Relaxed structures from a DFT study of CH3CNCH3 adsorbed on Sc/Si-terminated ScSi(010) (axes c < a < b)

They can include metastable forms and reference structures, such as a clean host or a free molecule. Learned potentials proposed many of the starting structures, and made any amorphous part.

A slab (C3H6NSc32Si32), relaxed in rev-vdW-DF2 with the first 32 atoms held:
74
Lattice="10.8048 0 0 -0.896 10.7675 0 0 0 25" pbc="T T F"
Sc 0.619 0.673 6
Sc 6.022 0.673 6
Sc 3.096 3.365 6
Sc 8.499 3.365 6
Sc 0.171 6.057 6
Sc 5.574 6.057 6
Sc 2.648 8.749 6
Sc 8.051 8.749 6
Si 3.321 0.673 6.562
Si 8.723 0.673 6.562
Si 0.395 3.365 6.562
Si 5.798 3.365 6.562
Si 2.873 6.057 6.562
Si 8.275 6.057 6.562
Si -0.053 8.749 6.562
Si 5.35 8.749 6.562
Si 4.559 2.019 8.182
Si 9.961 2.019 8.182
Si 1.634 4.711 8.182
Si 7.036 4.711 8.182
Si 4.111 7.403 8.182
Si 9.514 7.403 8.182
Si 1.186 10.095 8.182
Si 6.588 10.095 8.182
Sc 1.858 2.019 8.744
Sc 7.26 2.019 8.744
Sc 4.335 4.711 8.744
Sc 9.738 4.711 8.744
Sc 1.41 7.403 8.744
Sc 6.812 7.403 8.744
Sc 3.887 10.095 8.744
Sc 9.289 10.095 8.744
Sc 4.559 2.019 10.937
Sc 9.963 2.022 10.946
Sc 7.018 4.732 10.925
Sc 4.111 7.404 10.935
Sc 9.513 7.403 10.937
Sc 1.207 10.079 10.925
Sc 1.618 4.695 10.957
Sc 6.603 10.112 10.953
Si 1.87 2.013 11.496
Si 7.257 2.03 11.494
Si 4.313 4.709 11.502
Si 9.73 4.723 11.496
Si 1.409 7.381 11.502
Si 6.812 7.426 11.502
Si 3.909 10.098 11.502
Si 9.299 10.092 11.493
Si 0.687 0.607 13.078
Si 8.426 3.429 13.079
Si 6.058 0.689 13.179
Si 3.059 3.355 13.173
Si 0.163 6.019 13.173
Si 5.556 6.073 13.159
Si 2.665 8.734 13.159
Si 8.062 8.789 13.18
Sc 3.352 0.658 13.572
Sc 5.77 3.382 13.568
Sc 2.861 6.045 13.592
Sc 8.256 6.089 13.571
Sc -0.035 8.723 13.569
Sc 5.363 8.764 13.587
Sc 8.855 0.82 13.668
Sc 0.247 3.204 13.781
C 9.893 2.018 15.446
H 8.343 0.498 15.931
N -0.071 2.913 15.875
C 9.046 1.219 16.41
H 8.419 1.884 17.028
H 9.682 0.624 17.087
C 0.13 3.245 17.276
H 0.923 3.998 17.362
H 10.012 3.659 17.721
H 0.421 2.357 17.864

A slab (C3H6NSc32Si32), relaxed in rev-vdW-DF2 with the first 32 atoms held:
74
Lattice="10.8048 0 0 -0.896 10.7675 0 0 0 25" pbc="T T F"
Sc 0.619 0.673 6
Sc 6.022 0.673 6
Sc 3.096 3.365 6
Sc 8.499 3.365 6
Sc 0.171 6.057 6
Sc 5.574 6.057 6
Sc 2.648 8.749 6
Sc 8.051 8.749 6
Si 3.321 0.673 6.562
Si 8.723 0.673 6.562
Si 0.395 3.365 6.562
Si 5.798 3.365 6.562
Si 2.873 6.057 6.562
Si 8.275 6.057 6.562
Si -0.053 8.749 6.562
Si 5.35 8.749 6.562
Si 4.559 2.019 8.182
Si 9.961 2.019 8.182
Si 1.634 4.711 8.182
Si 7.036 4.711 8.182
Si 4.111 7.403 8.182
Si 9.514 7.403 8.182
Si 1.186 10.095 8.182
Si 6.588 10.095 8.182
Sc 1.858 2.019 8.744
Sc 7.26 2.019 8.744
Sc 4.335 4.711 8.744
Sc 9.738 4.711 8.744
Sc 1.41 7.403 8.744
Sc 6.812 7.403 8.744
Sc 3.887 10.095 8.744
Sc 9.289 10.095 8.744
Sc 4.559 2.018 10.937
Sc 9.959 2.016 10.946
Sc 7.015 4.726 10.925
Sc 4.111 7.401 10.935
Sc 9.514 7.402 10.937
Sc 1.205 10.074 10.925
Sc 1.619 4.694 10.953
Sc 6.604 10.11 10.957
Si 1.862 2.009 11.494
Si 7.248 2.025 11.496
Si 4.313 4.708 11.502
Si 9.728 4.713 11.494
Si 1.41 7.379 11.502
Si 6.813 7.424 11.502
Si 3.909 10.097 11.502
Si 9.297 10.083 11.496
Si 0.693 0.609 13.079
Si 8.431 3.431 13.078
Si 6.06 0.683 13.173
Si 3.06 3.349 13.179
Si 0.16 6.017 13.18
Si 5.557 6.072 13.159
Si 2.666 8.732 13.159
Si 8.059 8.787 13.173
Sc 3.349 0.656 13.568
Sc 5.766 3.379 13.572
Sc 2.86 6.042 13.587
Sc 8.257 6.082 13.569
Sc -0.034 8.717 13.571
Sc 5.362 8.76 13.592
Sc 0.263 3.218 13.667
Sc 8.872 0.834 13.781
C 10.026 2.025 15.445
N 9.191 1.125 15.876
H 0.755 3.562 15.93
C 0.057 2.835 16.409
H 0.688 2.179 17.032
H 10.218 3.428 17.081
C 8.989 0.797 17.277
H 8.213 0.026 17.362
H 9.918 0.41 17.732
H 8.67 1.681 17.856

A slab (C3H6NSc32Si32), relaxed in rev-vdW-DF2 with the first 32 atoms held:
74
Lattice="10.8048 0 0 -0.896 10.7675 0 0 0 25" pbc="T T F"
Sc 0.619 0.673 6
Sc 6.022 0.673 6
Sc 3.096 3.365 6
Sc 8.499 3.365 6
Sc 0.171 6.057 6
Sc 5.574 6.057 6
Sc 2.648 8.749 6
Sc 8.051 8.749 6
Si 3.321 0.673 6.562
Si 8.723 0.673 6.562
Si 0.395 3.365 6.562
Si 5.798 3.365 6.562
Si 2.873 6.057 6.562
Si 8.275 6.057 6.562
Si -0.053 8.749 6.562
Si 5.35 8.749 6.562
Si 4.559 2.019 8.182
Si 9.961 2.019 8.182
Si 1.634 4.711 8.182
Si 7.036 4.711 8.182
Si 4.111 7.403 8.182
Si 9.514 7.403 8.182
Si 1.186 10.095 8.182
Si 6.588 10.095 8.182
Sc 1.858 2.019 8.744
Sc 7.26 2.019 8.744
Sc 4.335 4.711 8.744
Sc 9.738 4.711 8.744
Sc 1.41 7.403 8.744
Sc 6.812 7.403 8.744
Sc 3.887 10.095 8.744
Sc 9.289 10.095 8.744
Sc 4.537 2.035 10.925
Sc 1.633 4.71 10.935
Sc 7.036 4.71 10.937
Sc 9.531 7.382 10.925
Sc 1.185 10.095 10.937
Sc 6.586 10.092 10.947
Sc 9.946 2.002 10.953
Sc 4.126 7.419 10.957
Si 1.835 2.016 11.502
Si 7.25 2.022 11.494
Si 4.336 4.732 11.502
Si 9.737 4.688 11.502
Si 1.431 7.405 11.502
Si 6.82 7.391 11.496
Si 3.875 10.101 11.496
Si 9.293 10.085 11.494
Si 5.952 0.74 13.078
Si 8.123 8.685 13.079
Si 0.582 0.658 13.18
Si 8.487 3.326 13.18
Si 3.08 3.38 13.159
Si 0.188 6.041 13.159
Si 5.581 6.095 13.173
Si 2.686 8.759 13.173
Sc 3.288 0.688 13.572
Sc 0.382 3.35 13.588
Sc 5.779 3.391 13.568
Sc 8.293 6.026 13.572
Sc 2.884 6.069 13.592
Sc -0.026 8.732 13.568
Sc 8.589 0.527 13.668
Sc 5.497 8.91 13.781
C 6.622 10.126 15.447
H 9.006 0.938 15.937
N 5.785 9.226 15.875
C 8.311 0.206 16.413
H 7.64 0.799 17.057
H 8.042 10.342 17.066
C 5.527 8.946 17.278
H 4.779 8.147 17.359
H 6.446 8.62 17.796
H 5.143 9.84 17.801

A slab (C3H6NSc32Si32), relaxed in rev-vdW-DF2 with the first 32 atoms held:
74
Lattice="10.8048 0 0 -0.896 10.7675 0 0 0 25" pbc="T T F"
Sc 0.619 0.673 6
Sc 6.022 0.673 6
Sc 3.096 3.365 6
Sc 8.499 3.365 6
Sc 0.171 6.057 6
Sc 5.574 6.057 6
Sc 2.648 8.749 6
Sc 8.051 8.749 6
Si 3.321 0.673 6.562
Si 8.723 0.673 6.562
Si 0.395 3.365 6.562
Si 5.798 3.365 6.562
Si 2.873 6.057 6.562
Si 8.275 6.057 6.562
Si -0.053 8.749 6.562
Si 5.35 8.749 6.562
Si 4.559 2.019 8.182
Si 9.961 2.019 8.182
Si 1.634 4.711 8.182
Si 7.036 4.711 8.182
Si 4.111 7.403 8.182
Si 9.514 7.403 8.182
Si 1.186 10.095 8.182
Si 6.588 10.095 8.182
Sc 1.858 2.019 8.744
Sc 7.26 2.019 8.744
Sc 4.335 4.711 8.744
Sc 9.738 4.711 8.744
Sc 1.41 7.403 8.744
Sc 6.812 7.403 8.744
Sc 3.887 10.095 8.744
Sc 9.289 10.095 8.744
Sc 4.6 2.038 10.929
Sc 9.968 2.01 10.943
Sc 1.634 4.731 10.946
Sc 7.041 4.718 10.939
Sc 4.101 7.422 10.95
Sc 9.505 7.356 10.935
Sc 1.198 10.072 10.935
Sc 6.557 10.097 10.947
Si 1.918 2.065 11.439
Si 9.238 10.024 11.432
Si 7.269 2.019 11.511
Si 4.333 4.726 11.495
Si 9.752 4.696 11.513
Si 1.4 7.393 11.523
Si 6.802 7.409 11.499
Si 3.884 10.115 11.52
Si 0.657 0.609 12.814
Si 8.464 3.409 13.108
Si 6.043 0.69 13.195
Si 3.103 3.391 13.161
Si 0.168 6.013 13.202
Si 5.564 6.072 13.169
Si 2.654 8.754 13.178
Si 8.041 8.758 13.177
Sc 3.291 0.711 13.581
Sc 5.794 3.386 13.585
Sc 2.869 6.064 13.598
Sc 8.262 6.068 13.588
Sc -0.069 8.744 13.581
Sc 5.351 8.763 13.6
Sc 8.877 0.754 13.686
Sc 0.353 3.159 13.693
C 0.565 0.812 14.685
N 10.267 1.622 15.111
H 1.228 10.142 15.346
C 0.279 10.617 15.688
H -0.411 9.761 15.944
C 10.281 2.155 16.467
H 9.424 2.837 16.584
H 1.403 0.315 16.661
H 0.408 2.726 16.685
H 10.2 1.375 17.246

A slab (C3H6NSc32Si32), relaxed in rev-vdW-DF2 with the first 32 atoms held:
74
Lattice="10.8048 0 0 -0.896 10.7675 0 0 0 25" pbc="T T F"
Sc 0.619 0.673 6
Sc 6.022 0.673 6
Sc 3.096 3.365 6
Sc 8.499 3.365 6
Sc 0.171 6.057 6
Sc 5.574 6.057 6
Sc 2.648 8.749 6
Sc 8.051 8.749 6
Si 3.321 0.673 6.562
Si 8.723 0.673 6.562
Si 0.395 3.365 6.562
Si 5.798 3.365 6.562
Si 2.873 6.057 6.562
Si 8.275 6.057 6.562
Si -0.053 8.749 6.562
Si 5.35 8.749 6.562
Si 4.559 2.019 8.182
Si 9.961 2.019 8.182
Si 1.634 4.711 8.182
Si 7.036 4.711 8.182
Si 4.111 7.403 8.182
Si 9.514 7.403 8.182
Si 1.186 10.095 8.182
Si 6.588 10.095 8.182
Sc 1.858 2.019 8.744
Sc 7.26 2.019 8.744
Sc 4.335 4.711 8.744
Sc 9.738 4.711 8.744
Sc 1.41 7.403 8.744
Sc 6.812 7.403 8.744
Sc 3.887 10.095 8.744
Sc 9.289 10.095 8.744
Sc 9.972 1.999 10.95
Sc 4.567 2.067 10.935
Sc 1.635 4.689 10.946
Sc 7.031 4.704 10.94
Sc 4.105 7.411 10.943
Sc 9.472 7.385 10.928
Sc 1.174 10.117 10.933
Sc 6.622 10.093 10.947
Si 1.35 7.356 11.44
Si 3.941 10.166 11.433
Si 1.868 2.028 11.524
Si 7.271 2.012 11.498
Si 4.319 4.727 11.515
Si 9.74 4.696 11.495
Si 6.803 7.403 11.513
Si 9.294 10.074 11.521
Si 2.61 8.815 12.811
Si 5.608 6.012 13.111
Si 0.615 0.666 13.18
Si 6.032 0.663 13.177
Si 8.509 3.349 13.169
Si 3.1 3.408 13.203
Si 0.165 6.03 13.159
Si 8.032 8.732 13.196
Sc 3.335 0.677 13.58
Sc 8.723 0.659 13.6
Sc 0.398 3.357 13.598
Sc 5.809 3.354 13.586
Sc 8.279 6.037 13.584
Sc -0.018 8.708 13.582
Sc 2.917 6.27 13.706
Sc 5.2 8.663 13.693
C 2.693 8.598 14.68
N 3.821 7.809 15.1
H 1.14 10.034 15.364
C 2.078 9.535 15.707
H 2.775 10.367 16.002
H 2.823 6.242 16.181
C 3.661 6.994 16.288
H 4.591 6.439 16.48
H 1.819 9.038 16.658
H 3.4 7.569 17.195
